Relaxed surfaces of SrCaAs2Sb2In4 (P21/m)

Miller indices refer to the conventional cell with roughly a = 7.4 Å, b = 4.3 Å, c = 18.0 Å, beta = 90.1°. A slab's termination, or an adsorbate's site, needn't be the most stable one. Unless it was free, the lattice is the bulk crystal's, which may come from another functional.

A (001) slab (4 As, 2 Ca, 8 In, 4 Sb and 2 Sr atoms), relaxed in r2SCAN+rVV10 with the first 8 atoms held:
20
Lattice="4.3414 0 0 0 7.5399 0 0 0 30.8836" pbc="T T F"
As 3.256 0.612 13.024
Sb 1.085 4.414 12.985
In 3.256 3.052 14.203
In 1.085 6.989 14.22
In 3.256 3.197 16.982
In 1.085 6.84 17.001
As 1.085 4.386 18.183
Sb 3.256 0.637 18.265
In 3.256 0.131 7.099
In 1.085 4.542 8.358
Sb 3.256 2.886 8.586
As 1.085 7.002 9.007
Sr 3.256 5.8 10.916
Sr 1.085 1.776 11.011
Ca 3.256 5.487 20.026
Ca 1.085 2.113 20.118
As 3.256 3.201 21.864
Sb 1.085 6.582 22.287
In 3.256 0.706 22.4
In 1.085 3.837 23.815

A (100) slab (8 As, 4 Ca, 16 In, 8 Sb and 4 Sr atoms), relaxed in r2SCAN+rVV10:
40
Lattice="4.3414 0 0 0 18.2463 0 0 0 31.8845" pbc="T T F"
In 1.085 14.969 8.397
In 1.085 12.222 8.677
Sb 3.256 10.5 8.814
As 3.256 16.357 8.976
Sr 1.085 0.106 10.238
Ca 1.085 8.815 10.668
Sb 3.256 2.165 11.393
In 3.256 14.902 11.383
In 3.256 12.052 11.46
As 3.256 7.217 11.669
As 1.085 10.995 12.744
Sb 1.085 16.164 12.71
In 1.085 5.999 12.78
In 1.085 3.195 12.858
Ca 3.256 9.093 13.969
Sr 3.256 0.148 14.078
In 1.085 12.247 15.162
As 1.085 2.032 15.372
Sb 1.085 7.231 15.406
In 1.085 15.032 15.36
In 3.256 3.207 16.525
Sb 3.256 11.009 16.479
As 3.256 16.207 16.513
In 3.256 5.993 16.723
Sr 1.085 18.091 17.807
Ca 1.085 9.147 17.916
In 3.256 15.044 19.026
As 3.256 7.244 19.14
In 3.256 12.241 19.104
Sb 3.256 2.076 19.175
As 1.085 11.022 20.215
In 1.085 6.187 20.425
In 1.085 3.337 20.502
Sb 1.085 16.075 20.491
Ca 3.256 9.425 21.217
Sr 3.256 18.134 21.646
As 1.085 1.882 22.908
Sb 1.085 7.74 23.07
In 3.256 6.018 23.208
In 3.256 3.271 23.487

A (110) slab (12 As, 6 Ca, 24 In, 12 Sb and 6 Sr atoms), relaxed in r2SCAN+rVV10:
60
Lattice="8.7004 0 0 0.0069 18.2463 0 0 0 28.0164" pbc="T T F"
In 3.295 12.155 8.453
In 7.666 14.908 8.477
In 7.58 12.151 8.634
In 3.21 14.911 8.615
Sb 5.448 16.573 8.614
Sb 1.104 10.474 8.755
As 1.071 16.384 8.929
As 5.415 10.724 9.021
Sr 3.148 0.238 10.273
Sr 7.706 0.118 10.374
Ca 7.438 8.861 10.504
Ca 3.413 8.988 10.6
Sb 5.454 2.157 11.343
In 5.544 15.073 11.345
Sb 1.105 7.139 11.402
In 1.194 12.14 11.368
In 5.349 12.229 11.421
In 1 14.992 11.418
As 1.061 1.969 11.6
As 5.409 7.248 11.702
In 3.171 3.191 12.676
In 7.547 5.967 12.687
As 3.28 11.084 12.715
Sb 7.611 11.075 12.705
Sb 3.271 16.177 12.65
As 7.622 16.167 12.664
In 7.692 3.178 12.77
In 3.313 5.983 12.787
Sr 5.513 0.014 13.964
Ca 1.182 9.131 13.957
Ca 5.359 9.116 14.06
Sr 1.028 18.233 14.053
In 3.228 12.264 15.23
In 7.549 15.069 15.247
As 3.261 7.164 15.302
Sb 7.631 7.172 15.311
In 7.694 12.28 15.33
In 3.37 15.056 15.34
Sb 3.27 2.071 15.366
As 7.619 2.08 15.353
As 1.132 10.999 16.314
As 5.48 16.278 16.417
In 5.541 3.255 16.599
In 1.192 6.018 16.596
In 5.347 6.107 16.648
Sb 5.436 11.108 16.614
In 0.997 3.174 16.671
Sb 1.087 16.09 16.673
Ca 3.128 9.26 17.417
Ca 7.804 9.386 17.513
Sr 7.535 18.129 17.642
Sr 3.393 18.009 17.744
As 1.126 7.523 18.995
As 5.47 1.863 19.088
Sb 5.437 7.773 19.261
Sb 1.093 1.674 19.403
In 3.331 3.336 19.401
In 7.662 6.096 19.382
In 7.576 3.339 19.54
In 3.246 6.092 19.564

A (101) slab (16 As, 8 Ca, 32 In, 16 Sb and 8 Sr atoms), relaxed in r2SCAN+rVV10 with the first 34 atoms held:
80
Lattice="8.6827 0 0 0 19.7397 0 0 0 29.3389" pbc="T T F"
In 1.085 13.639 12.027
In 5.427 13.639 12.027
As 3.256 15.189 12.646
As 7.597 15.189 12.646
Ca 3.256 7.728 12.875
Ca 7.597 7.728 12.875
In 1.085 4.347 13.01
In 5.427 4.347 13.01
In 1.085 11.012 12.951
In 5.427 11.012 12.951
Sr 1.085 17.472 12.973
Sr 5.427 17.472 12.973
Sb 3.256 0.188 13.409
Sb 7.597 0.188 13.409
In 1.085 1.833 14.204
In 5.427 1.833 14.204
Sb 3.256 10.353 14.669
Sb 7.597 10.353 14.669
Sb 1.085 6.509 14.886
Sb 5.427 6.509 14.886
In 3.256 15.03 15.352
In 7.597 15.03 15.352
Sb 1.085 16.675 16.146
Sb 5.427 16.675 16.146
In 3.256 12.516 16.546
In 7.597 12.516 16.546
In 3.256 5.851 16.604
In 7.597 5.851 16.604
Sr 3.256 19.131 16.583
Sr 7.597 19.131 16.583
Ca 1.085 9.135 16.68
Ca 5.427 9.135 16.68
As 1.085 1.674 16.91
As 5.427 1.674 16.91
Sb 7.597 6.412 7.353
Sb 0.607 4.034 7.623
Sb 5.905 4.034 7.623
In 7.597 11.889 9.02
Sb 1.109 13.642 9.073
Sb 5.403 13.642 9.073
In 3.256 11.75 9.171
In 3.256 8.867 9.262
In 3.256 3.155 9.355
In 7.597 9.061 9.506
Sr 3.256 16.241 9.593
Sr 7.597 16.235 9.587
In 7.597 2.931 9.764
Ca 1.119 6.257 9.929
Ca 5.393 6.257 9.929
As 1.096 18.407 9.914
As 5.416 18.407 9.914
In 3.256 0.242 10.445
In 7.597 0.172 10.501
As 1.088 8.923 11.184
As 5.424 8.923 11.184
As 3.256 4.962 11.459
As 7.597 4.987 11.518
In 3.256 3.209 17.61
In 7.597 3.207 17.61
As 1.036 11.929 18.147
As 5.476 11.929 18.147
As 3.256 7.932 18.325
As 7.597 7.913 18.306
In 1.067 16.803 19.052
In 5.445 16.803 19.052
As 3.256 18.284 19.629
Ca 7.597 10.417 19.671
As 7.597 18.277 19.654
Ca 3.256 10.531 19.768
In 1.526 14.084 19.776
In 4.986 14.084 19.776
Sr 1.09 0.72 19.964
Sr 5.422 0.72 19.964
In 1.083 7.927 20.177
In 5.429 7.927 20.177
In 1.084 5.064 20.354
In 5.428 5.064 20.354
Sb 3.256 3.221 20.534
Sb 7.597 3.217 20.532
Sb 3.256 13.022 21.676

A (101) slab (16 As, 8 Ca, 32 In, 16 Sb and 8 Sr atoms), relaxed in r2SCAN+rVV10 with the first 34 atoms held:
80
Lattice="8.6827 0 0 0 19.7397 0 0 0 29.3389" pbc="T T F"
In 1.085 13.639 12.027
In 5.427 13.639 12.027
As 3.256 15.189 12.646
As 7.597 15.189 12.646
Ca 3.256 7.728 12.875
Ca 7.597 7.728 12.875
In 1.085 4.347 13.01
In 5.427 4.347 13.01
In 1.085 11.012 12.951
In 5.427 11.012 12.951
Sr 1.085 17.472 12.973
Sr 5.427 17.472 12.973
Sb 3.256 0.188 13.409
Sb 7.597 0.188 13.409
In 1.085 1.833 14.204
In 5.427 1.833 14.204
Sb 3.256 10.353 14.669
Sb 7.597 10.353 14.669
Sb 1.085 6.509 14.886
Sb 5.427 6.509 14.886
In 3.256 15.03 15.352
In 7.597 15.03 15.352
Sb 1.085 16.675 16.146
Sb 5.427 16.675 16.146
In 3.256 12.516 16.546
In 7.597 12.516 16.546
In 3.256 5.851 16.604
In 7.597 5.851 16.604
Sr 3.256 19.131 16.583
Sr 7.597 19.131 16.583
Ca 1.085 9.135 16.68
Ca 5.427 9.135 16.68
As 1.085 1.674 16.91
As 5.427 1.674 16.91
Sb 7.597 6.11 7.339
Sb 0.808 3.907 7.716
Sb 5.704 3.907 7.716
In 7.597 11.879 9.046
Sb 1.107 13.644 9.082
Sb 5.405 13.644 9.082
In 3.256 11.751 9.184
In 3.256 8.864 9.278
In 3.256 3.19 9.422
In 7.597 9.039 9.485
Sr 3.256 16.246 9.586
Sr 7.597 16.248 9.584
In 7.597 2.908 9.677
Ca 1.11 6.247 9.923
Ca 5.402 6.247 9.923
As 1.1 18.41 9.926
As 5.412 18.41 9.926
In 3.256 0.27 10.439
In 7.597 0.182 10.493
As 1.086 8.922 11.191
As 5.426 8.922 11.191
As 3.256 4.992 11.49
As 7.597 4.953 11.509
In 3.256 3.207 17.607
In 7.597 3.205 17.61
As 1.037 11.931 18.15
As 5.475 11.931 18.15
As 3.256 7.928 18.329
As 7.597 7.908 18.313
In 1.068 16.804 19.051
In 5.444 16.804 19.051
As 3.256 18.288 19.633
Ca 7.597 10.423 19.667
As 7.597 18.281 19.653
Ca 3.256 10.541 19.768
In 1.527 14.086 19.777
In 4.985 14.086 19.777
Sr 1.09 0.722 19.962
Sr 5.422 0.722 19.962
In 1.086 7.935 20.177
In 5.426 7.935 20.177
In 1.084 5.073 20.355
In 5.428 5.073 20.355
Sb 3.256 3.232 20.533
Sb 7.597 3.227 20.533
Sb 3.256 13.024 21.681

A (012) slab (12 As, 6 Ca, 24 In, 12 Sb and 6 Sr atoms), relaxed in r2SCAN+rVV10:
60
Lattice="7.5399 0 0 0.008 20.2069 0 0 0 27.5582" pbc="T T F"
Sb 4.189 4.689 7.325
Sb 7.054 14.427 7.434
In 6.299 5.794 8.675
In 4.974 15.698 8.67
Sr 5.86 2.264 8.818
Ca 5.393 12.343 9.122
As 0.597 4.137 9.716
As 3.146 14.102 9.816
In 4.992 18.25 9.821
In 3.078 5.222 9.884
In 6.328 8.321 9.889
In 0.646 15.166 9.94
As 7.011 19.857 9.991
As 4.278 9.885 10.146
Sr 1.713 1.517 10.948
Ca 2.106 11.641 11.101
In 3.166 7.667 11.307
In 0.544 17.663 11.287
Sb 4.37 3.251 11.612
Sb 6.964 13.205 11.707
Sb 3.108 18.843 11.832
Sb 0.655 8.935 11.897
In 6.999 4.302 12.18
In 4.335 14.314 12.248
Sr 5.727 0.436 12.767
Ca 5.534 10.539 12.802
In 6.791 6.824 13.35
In 4.513 16.829 13.428
As 0.573 2.336 13.73
As 4.332 7.879 13.802
As 3.216 12.328 13.756
As 6.975 17.871 13.828
In 3.035 3.378 14.13
In 0.756 13.383 14.208
Ca 2.014 9.668 14.757
Sr 1.821 19.771 14.791
In 3.213 5.893 15.31
In 0.549 15.904 15.379
Sb 4.44 1.363 15.726
Sb 6.893 11.272 15.661
Sb 0.584 7.002 15.851
Sb 3.178 16.956 15.946
In 7.004 2.544 16.272
In 4.382 12.54 16.251
Ca 5.442 8.566 16.457
Sr 5.835 18.689 16.611
As 3.27 10.322 17.412
As 0.537 0.35 17.567
In 6.902 5.041 17.618
In 2.556 1.956 17.738
As 4.402 6.105 17.742
In 1.219 11.886 17.67
In 4.47 14.985 17.674
As 6.951 16.07 17.842
Ca 2.155 7.864 18.436
Sr 1.688 17.943 18.74
In 2.574 4.509 18.888
In 1.249 14.413 18.884
Sb 0.494 5.78 20.124
Sb 3.359 15.518 20.233
